Relaxed structures from a DFT study of interstitial K at the 30° Shockley partial in Si (Fd-3m)

They can include metastable forms and reference structures, such as a clean host or a free molecule. Learned potentials proposed many of the starting structures, and made any amorphous part.

The defect in the perfect supercell (KSi576, net moment 1 μB), relaxed in r2SCAN:
577
Lattice="20.0042 -18.8602 0 20.0042 18.8602 0 0 0 15.3993" pbc="T T T"
Si 20.003 -16.499 0.001
Si 22.226 -15.719 0.002
Si 22.227 -13.359 0.002
Si 15.565 -13.336 0.002
Si 17.79 -12.559 0
Si 24.45 -12.579 0.002
Si 11.113 -10.205 0
Si 17.789 -10.206 0.001
Si 24.45 -10.218 0.003
Si 13.337 -9.424 0
Si 20.013 -9.425 0
Si 26.674 -9.439 0.001
Si 13.338 -7.069 0
Si 20.015 -7.07 -0.001
Si 8.886 -6.285 0
Si 15.563 -6.288 0
Si 22.238 -6.284 -0.001
Si 8.887 -3.931 0
Si 15.564 -3.933 0
Si 22.238 -3.927 0
Si 11.112 -3.15 0
Si 17.788 -3.151 0
Si 4.436 -3.146 -0.001
Si 24.46 -3.139 0
Si 4.437 -0.791 0
Si 11.113 -0.796 0
Si 17.788 -0.796 0
Si 24.456 -0.781 0.001
Si 0 0 0.004
Si 6.662 -0.013 0.001
Si 13.337 -0.016 0
Si 20.009 -0.005 0
Si 26.675 0.011 0.003
Si 33.346 0.055 0.006
Si 6.659 2.341 0.001
Si 13.338 2.339 0.001
Si 20.008 2.352 0
Si 26.674 2.369 0.002
Si 33.347 2.403 0.01
Si 8.885 3.116 0.003
Si 15.565 3.115 0.002
Si 22.229 3.142 0
Si 28.889 3.174 0.007
Si 35.573 3.173 0.001
Si 8.88 5.467 0.004
Si 15.568 5.467 0.007
Si 22.227 5.5 0
Si 28.89 5.526 0.002
Si 11.108 6.232 0.009
Si 17.783 6.272 0.002
Si 24.448 6.29 0
Si 31.117 6.301 0.001
Si 11.106 8.58 0.014
Si 17.781 8.63 0.003
Si 24.446 8.647 0
Si 20 9.426 0
Si 26.667 9.438 0
Si 19.995 11.784 0
Si 26.666 11.793 0
Si 22.218 12.572 0
Si 22.216 14.929 -0.001
Si 31.079 -2.954 0.072
Si 31.085 -0.629 0.055
Si 13.37 9.267 0.059
Si 13.381 11.599 0.079
Si 18.893 -15.711 1.926
Si 18.894 -13.354 1.925
Si 25.559 -13.367 1.926
Si 14.45 -12.558 1.927
Si 21.117 -12.572 1.926
Si 14.45 -10.204 1.926
Si 21.118 -10.215 1.926
Si 27.783 -10.23 1.925
Si 9.999 -9.422 1.925
Si 16.675 -9.425 1.926
Si 23.341 -9.431 1.927
Si 9.999 -7.067 1.925
Si 16.677 -7.07 1.925
Si 23.351 -7.073 1.922
Si 30.007 -7.093 1.929
Si 12.225 -6.287 1.925
Si 18.901 -6.289 1.924
Si 25.576 -6.286 1.92
Si 32.219 -6.294 1.901
Si 5.548 -3.928 1.924
Si 12.225 -3.932 1.925
Si 18.902 -3.934 1.924
Si 25.573 -3.925 1.923
Si 32.228 -3.912 1.897
Si 14.45 -3.151 1.925
Si 7.773 -3.148 1.925
Si 21.124 -3.145 1.925
Si 27.798 -3.141 1.918
Si 34.448 -3.124 1.922
Si 1.111 -0.785 1.927
Si 7.775 -0.794 1.926
Si 14.451 -0.797 1.925
Si 21.121 -0.788 1.925
Si 27.785 -0.774 1.929
Si 34.449 -0.76 1.923
Si 3.333 -0.002 1.927
Si 10 -0.015 1.926
Si 16.675 -0.016 1.926
Si 23.342 0.001 1.926
Si 36.675 0.01 1.923
Si 10 2.338 1.928
Si 16.677 2.338 1.928
Si 3.332 2.355 1.926
Si 23.341 2.359 1.926
Si 36.674 2.368 1.924
Si 5.555 3.136 1.926
Si 12.225 3.114 1.93
Si 18.895 3.134 1.926
Si 25.561 3.15 1.927
Si 32.224 3.174 1.933
Si 12.228 5.465 1.936
Si 18.895 5.492 1.927
Si 25.559 5.508 1.926
Si 32.228 5.526 1.93
Si 7.778 6.272 1.926
Si 21.115 6.284 1.925
Si 27.778 6.304 1.928
Si 21.112 8.642 1.926
Si 27.779 8.658 1.926
Si 10.003 9.407 1.928
Si 16.671 9.419 1.928
Si 23.333 9.432 1.925
Si 16.652 11.786 1.918
Si 23.33 11.789 1.925
Si 18.879 12.574 1.921
Si 25.552 12.578 1.924
Si 18.882 14.935 1.921
Si 21.107 15.717 1.924
Si 29.971 0.099 1.982
Si 29.987 2.433 1.956
Si 14.464 6.21 1.952
Si 14.483 8.547 1.985
Si 20.002 -18.858 3.85
Si 20.002 -16.5 3.85
Si 15.559 -13.352 3.85
Si 24.452 -10.219 3.85
Si 26.675 -9.435 3.85
Si 20.014 -7.074 3.849
Si 26.679 -7.077 3.848
Si 8.886 -6.284 3.85
Si 15.563 -6.289 3.85
Si 22.237 -6.288 3.848
Si 8.887 -3.929 3.85
Si 15.564 -3.934 3.85
Si 22.236 -3.931 3.85
Si 28.902 -3.928 3.846
Si 35.556 -3.921 3.846
Si 17.789 -3.155 3.849
Si 4.438 -3.143 3.85
Si 24.458 -3.143 3.85
Si 31.122 -3.14 3.839
Si 17.789 -0.801 3.847
Si 31.114 -0.771 3.847
Si 37.782 -0.78 3.848
Si 20.007 -0.006 3.849
Si 33.336 0.013 3.85
Si 20.008 2.351 3.85
Si 22.228 3.143 3.849
Si 35.561 3.151 3.849
Si 22.227 5.5 3.85
Si 24.447 6.292 3.85
Si 24.446 8.649 3.85
Si 26.664 9.445 3.847
Si 13.335 11.787 3.838
Si 19.992 11.788 3.848
Si 26.664 11.798 3.849
Si 15.553 12.579 3.846
Si 22.216 12.575 3.849
Si 22.219 14.932 3.849
Si 17.775 15.722 3.848
Si 22.226 -15.717 3.85
Si 22.227 -13.36 3.85
Si 17.782 -12.57 3.85
Si 24.45 -12.577 3.85
Si 11.111 -10.201 3.852
Si 17.784 -10.213 3.85
Si 13.337 -9.423 3.851
Si 20.008 -9.431 3.85
Si 13.338 -7.069 3.85
Si 28.9 -6.288 3.85
Si 11.112 -3.15 3.85
Si 4.443 -0.787 3.851
Si 11.114 -0.796 3.851
Si 24.449 -0.784 3.853
Si 6.667 -0.005 3.851
Si 13.338 -0.017 3.852
Si 26.669 0.003 3.852
Si 13.341 2.336 3.854
Si 6.667 2.351 3.85
Si 26.672 2.365 3.852
Si 33.336 2.371 3.85
Si 8.89 3.132 3.851
Si 15.569 3.106 3.862
Si 28.88 3.191 3.873
Si 8.891 5.49 3.851
Si 15.574 5.455 3.872
Si 28.884 5.539 3.863
Si 11.116 6.27 3.852
Si 17.784 6.278 3.852
Si 31.114 6.306 3.854
Si 11.117 8.628 3.852
Si 17.784 8.639 3.853
Si 13.337 9.418 3.85
Si 20.004 9.429 3.852
Si 18.891 -15.714 5.775
Si 18.893 -13.357 5.774
Si 25.561 -13.364 5.775
Si 14.447 -12.567 5.774
Si 21.117 -12.574 5.775
Si 14.448 -10.21 5.774
Si 21.119 -10.217 5.774
Si 27.786 -10.223 5.774
Si 9.997 -9.417 5.775
Si 16.672 -9.429 5.775
Si 23.342 -9.432 5.774
Si 9.999 -7.064 5.775
Si 16.676 -7.073 5.774
Si 23.346 -7.074 5.774
Si 30.011 -7.079 5.774
Si 12.224 -6.286 5.775
Si 18.901 -6.291 5.775
Si 25.568 -6.288 5.774
Si 32.23 -6.285 5.773
Si 5.55 -3.926 5.774
Si 12.226 -3.932 5.775
Si 18.901 -3.936 5.775
Si 25.57 -3.929 5.775
Si 32.226 -3.921 5.775
Si 14.451 -3.154 5.775
Si 7.775 -3.145 5.774
Si 21.122 -3.147 5.775
Si 27.792 -3.141 5.775
Si 34.447 -3.135 5.774
Si 1.108 -0.784 5.774
Si 7.779 -0.79 5.774
Si 14.452 -0.801 5.775
Si 21.117 -0.79 5.775
Si 27.787 -0.782 5.775
Si 34.446 -0.776 5.774
Si 3.331 -0.001 5.774
Si 10.002 -0.009 5.774
Si 16.68 -0.028 5.775
Si 23.335 0 5.775
Si 30.01 0.005 5.775
Si 36.671 0.006 5.774
Si 10.003 2.347 5.774
Si 16.685 2.321 5.775
Si 3.332 2.356 5.774
Si 23.337 2.358 5.775
Si 30.004 2.37 5.775
Si 36.672 2.364 5.775
Si 5.556 3.139 5.775
Si 12.227 3.127 5.775
Si 18.897 3.135 5.775
Si 25.557 3.148 5.775
Si 32.226 3.157 5.775
Si 12.228 5.484 5.775
Si 18.898 5.494 5.775
Si 25.557 5.508 5.775
Si 32.226 5.514 5.774
Si 7.78 6.279 5.775
Si 14.449 6.272 5.775
Si 21.117 6.285 5.775
Si 27.768 6.326 5.775
Si 14.447 8.636 5.775
Si 21.116 8.644 5.775
Si 27.773 8.674 5.775
Si 10.005 9.422 5.774
Si 16.668 9.428 5.775
Si 23.336 9.434 5.775
Si 16.662 11.788 5.774
Si 23.328 11.791 5.774
Si 18.884 12.576 5.774
Si 25.551 12.579 5.774
Si 18.884 14.934 5.774
Si 21.108 15.718 5.774
Si 20.002 -18.858 7.699
Si 20.002 -16.5 7.699
Si 22.226 -15.717 7.699
Si 15.559 -13.352 7.699
Si 22.227 -13.36 7.699
Si 17.782 -12.57 7.699
Si 24.45 -12.577 7.699
Si 11.111 -10.202 7.697
Si 17.784 -10.213 7.699
Si 24.452 -10.219 7.699
Si 13.336 -9.423 7.698
Si 20.008 -9.431 7.699
Si 26.675 -9.435 7.699
Si 13.338 -7.069 7.699
Si 20.013 -7.074 7.7
Si 26.678 -7.077 7.7
Si 8.885 -6.283 7.7
Si 15.563 -6.289 7.699
Si 22.237 -6.288 7.701
Si 28.899 -6.288 7.698
Si 8.887 -3.929 7.699
Si 15.564 -3.934 7.7
Si 22.236 -3.931 7.7
Si 28.903 -3.928 7.704
Si 35.556 -3.921 7.702
Si 17.789 -3.155 7.701
Si 4.438 -3.143 7.699
Si 11.112 -3.15 7.699
Si 24.458 -3.143 7.7
Si 31.122 -3.139 7.711
Si 4.443 -0.786 7.698
Si 11.114 -0.796 7.698
Si 17.789 -0.802 7.702
Si 24.45 -0.784 7.696
Si 31.113 -0.771 7.702
Si 37.782 -0.78 7.7
Si 6.667 -0.005 7.698
Si 13.339 -0.017 7.698
Si 20.007 -0.006 7.7
Si 26.67 0.002 7.698
Si 33.336 0.013 7.699
Si 13.341 2.337 7.695
Si 6.667 2.351 7.699
Si 20.008 2.351 7.7
Si 26.672 2.364 7.698
Si 33.336 2.371 7.699
Si 8.89 3.132 7.699
Si 15.568 3.107 7.689
Si 22.228 3.143 7.7
Si 28.881 3.188 7.679
Si 35.561 3.151 7.7
Si 8.891 5.49 7.699
Si 15.573 5.458 7.68
Si 22.227 5.5 7.7
Si 28.884 5.537 7.686
Si 11.115 6.27 7.698
Si 17.783 6.278 7.698
Si 24.447 6.292 7.7
Si 31.114 6.305 7.695
Si 11.117 8.628 7.696
Si 17.783 8.64 7.697
Si 24.446 8.649 7.7
Si 13.337 9.419 7.7
Si 20.003 9.429 7.698
Si 26.664 9.446 7.702
Si 13.335 11.786 7.708
Si 19.993 11.788 7.701
Si 26.663 11.799 7.701
Si 15.552 12.579 7.702
Si 22.216 12.575 7.7
Si 22.219 14.932 7.7
Si 17.775 15.722 7.701
Si 18.893 -15.711 9.623
Si 18.894 -13.354 9.624
Si 25.559 -13.367 9.623
Si 14.449 -12.558 9.622
Si 21.117 -12.572 9.623
Si 14.45 -10.205 9.623
Si 21.118 -10.215 9.623
Si 27.782 -10.23 9.624
Si 9.999 -9.422 9.624
Si 16.675 -9.425 9.624
Si 23.34 -9.431 9.623
Si 9.999 -7.067 9.624
Si 16.677 -7.07 9.624
Si 23.351 -7.073 9.627
Si 30.007 -7.093 9.619
Si 12.225 -6.287 9.624
Si 18.901 -6.289 9.625
Si 25.576 -6.286 9.628
Si 32.218 -6.292 9.643
Si 5.548 -3.927 9.625
Si 12.225 -3.932 9.624
Si 18.902 -3.935 9.626
Si 25.574 -3.926 9.626
Si 14.45 -3.151 9.624
Si 7.774 -3.148 9.624
Si 21.124 -3.145 9.625
Si 27.799 -3.142 9.633
Si 34.448 -3.124 9.626
Si 1.111 -0.785 9.622
Si 7.775 -0.793 9.623
Si 14.451 -0.797 9.624
Si 21.121 -0.788 9.624
Si 27.785 -0.774 9.62
Si 34.449 -0.76 9.626
Si 3.333 -0.002 9.622
Si 10 -0.015 9.623
Si 16.675 -0.016 9.624
Si 23.342 0.001 9.624
Si 36.675 0.01 9.626
Si 29.974 0.093 9.572
Si 10 2.339 9.621
Si 16.677 2.338 9.621
Si 3.332 2.355 9.623
Si 23.341 2.359 9.624
Si 29.988 2.429 9.595
Si 36.674 2.368 9.625
Si 5.555 3.136 9.623
Si 12.225 3.114 9.62
Si 18.895 3.134 9.623
Si 25.561 3.15 9.623
Si 32.224 3.174 9.616
Si 12.228 5.466 9.614
Si 18.895 5.492 9.622
Si 25.559 5.508 9.623
Si 32.228 5.525 9.619
Si 14.463 6.214 9.6
Si 7.778 6.273 9.623
Si 21.114 6.285 9.624
Si 27.778 6.304 9.621
Si 14.48 8.553 9.57
Si 21.112 8.642 9.624
Si 27.779 8.658 9.623
Si 10.002 9.407 9.62
Si 16.67 9.42 9.623
Si 23.333 9.432 9.625
Si 16.652 11.787 9.631
Si 23.33 11.789 9.624
Si 18.879 12.574 9.628
Si 25.552 12.578 9.626
Si 18.882 14.935 9.628
Si 21.107 15.718 9.625
Si 32.228 -3.913 9.651
Si 20.003 -16.499 11.548
Si 22.226 -15.718 11.547
Si 22.227 -13.359 11.547
Si 15.565 -13.337 11.547
Si 17.79 -12.56 11.549
Si 24.45 -12.579 11.548
Si 11.113 -10.205 11.549
Si 17.789 -10.206 11.549
Si 24.45 -10.219 11.546
Si 13.338 -9.424 11.549
Si 20.013 -9.425 11.549
Si 26.673 -9.44 11.548
Si 13.338 -7.069 11.549
Si 20.015 -7.071 11.55
Si 8.886 -6.285 11.549
Si 15.563 -6.288 11.549
Si 22.238 -6.284 11.55
Si 8.887 -3.931 11.549
Si 15.564 -3.933 11.549
Si 22.238 -3.927 11.55
Si 11.112 -3.15 11.549
Si 17.788 -3.151 11.549
Si 4.436 -3.146 11.55
Si 24.46 -3.139 11.549
Si 31.085 -2.975 11.488
Si 4.437 -0.791 11.549
Si 11.113 -0.796 11.549
Si 17.788 -0.796 11.549
Si 24.456 -0.781 11.548
Si 31.088 -0.646 11.497
Si 0 0 11.544
Si 6.662 -0.012 11.549
Si 13.337 -0.016 11.549
Si 20.009 -0.005 11.549
Si 26.676 0.01 11.546
Si 33.345 0.053 11.542
Si 6.66 2.342 11.548
Si 13.338 2.339 11.548
Si 20.008 2.352 11.549
Si 26.674 2.369 11.547
Si 33.346 2.401 11.539
Si 8.885 3.116 11.547
Si 15.565 3.115 11.547
Si 22.229 3.142 11.549
Si 28.889 3.175 11.542
Si 35.573 3.172 11.549
Si 8.88 5.468 11.546
Si 15.568 5.467 11.543
Si 22.227 5.5 11.549
Si 28.89 5.526 11.546
Si 11.109 6.233 11.541
Si 17.783 6.273 11.548
Si 24.448 6.29 11.549
Si 31.116 6.301 11.548
Si 11.106 8.582 11.534
Si 17.781 8.631 11.546
Si 24.446 8.647 11.549
Si 13.367 9.283 11.496
Si 20 9.426 11.549
Si 26.667 9.438 11.549
Si 13.378 11.621 11.472
Si 19.995 11.784 11.549
Si 26.666 11.793 11.549
Si 22.218 12.572 11.549
Si 22.216 14.929 11.55
Si 26.692 -7.073 11.556
Si 28.927 -6.294 11.551
Si 28.925 -3.915 11.563
Si 35.535 -3.914 11.563
Si 37.787 -0.775 11.55
Si 15.542 12.568 11.57
Si 17.764 15.719 11.553
Si 18.92 -15.676 13.474
Si 25.533 -13.4 13.474
Si 18.912 -13.328 13.474
Si 14.45 -12.56 13.474
Si 21.131 -12.557 13.474
Si 27.715 -10.311 13.474
Si 14.45 -10.206 13.474
Si 21.129 -10.204 13.474
Si 10 -9.423 13.474
Si 16.675 -9.425 13.474
Si 23.35 -9.423 13.474
Si 29.92 -7.258 13.472
Si 10 -7.068 13.474
Si 16.676 -7.07 13.474
Si 23.354 -7.067 13.474
Si 12.225 -6.287 13.474
Si 18.901 -6.288 13.474
Si 25.577 -6.279 13.474
K 32.204 -5.061 13.533
Si 5.549 -3.929 13.474
Si 12.225 -3.932 13.474
Si 18.901 -3.932 13.474
Si 25.575 -3.921 13.474
Si 14.45 -3.151 13.474
Si 7.774 -3.148 13.474
Si 21.124 -3.144 13.474
Si 27.794 -3.123 13.474
Si 34.523 -2.974 13.474
Si 32.23 -2.296 13.476
Si 1.1 -0.791 13.474
Si 7.775 -0.793 13.474
Si 14.451 -0.796 13.474
Si 21.122 -0.787 13.474
Si 27.788 -0.76 13.474
Si 34.514 -0.644 13.473
Si 3.322 -0.012 13.474
Si 9.999 -0.014 13.474
Si 16.675 -0.016 13.474
Si 23.344 0.002 13.474
Si 29.998 0.056 13.473
Si 36.74 0.092 13.474
Si 3.318 2.341 13.474
Si 9.999 2.34 13.474
Si 16.677 2.338 13.474
Si 23.342 2.359 13.474
Si 29.994 2.404 13.473
Si 36.71 2.427 13.474
Si 5.539 3.112 13.474
Si 12.225 3.117 13.474
Si 18.896 3.134 13.474
Si 25.563 3.149 13.474
Si 32.23 3.165 13.474
Si 12.225 5.471 13.474
Si 18.894 5.492 13.474
Si 25.56 5.507 13.474
Si 32.229 5.519 13.474
Si 7.747 6.213 13.474
Si 14.457 6.233 13.474
Si 21.115 6.283 13.474
Si 27.779 6.303 13.474
Si 14.463 8.582 13.474
Si 21.112 8.641 13.474
Si 27.779 8.657 13.474
Si 9.936 9.27 13.474
Si 16.671 9.407 13.474
Si 23.334 9.431 13.474
Si 12.228 11.104 13.469
Si 16.669 11.767 13.474
Si 23.33 11.788 13.474
Si 18.886 12.571 13.474
Si 25.553 12.575 13.474
Si 18.877 14.929 13.474
Si 21.102 15.713 13.474
Si 26.694 -7.072 15.391
Si 28.929 -6.293 15.396
Si 28.925 -3.911 15.386
Si 35.535 -3.915 15.385
Si 37.786 -0.776 15.398
Si 15.54 12.564 15.378
Si 17.764 15.717 15.395
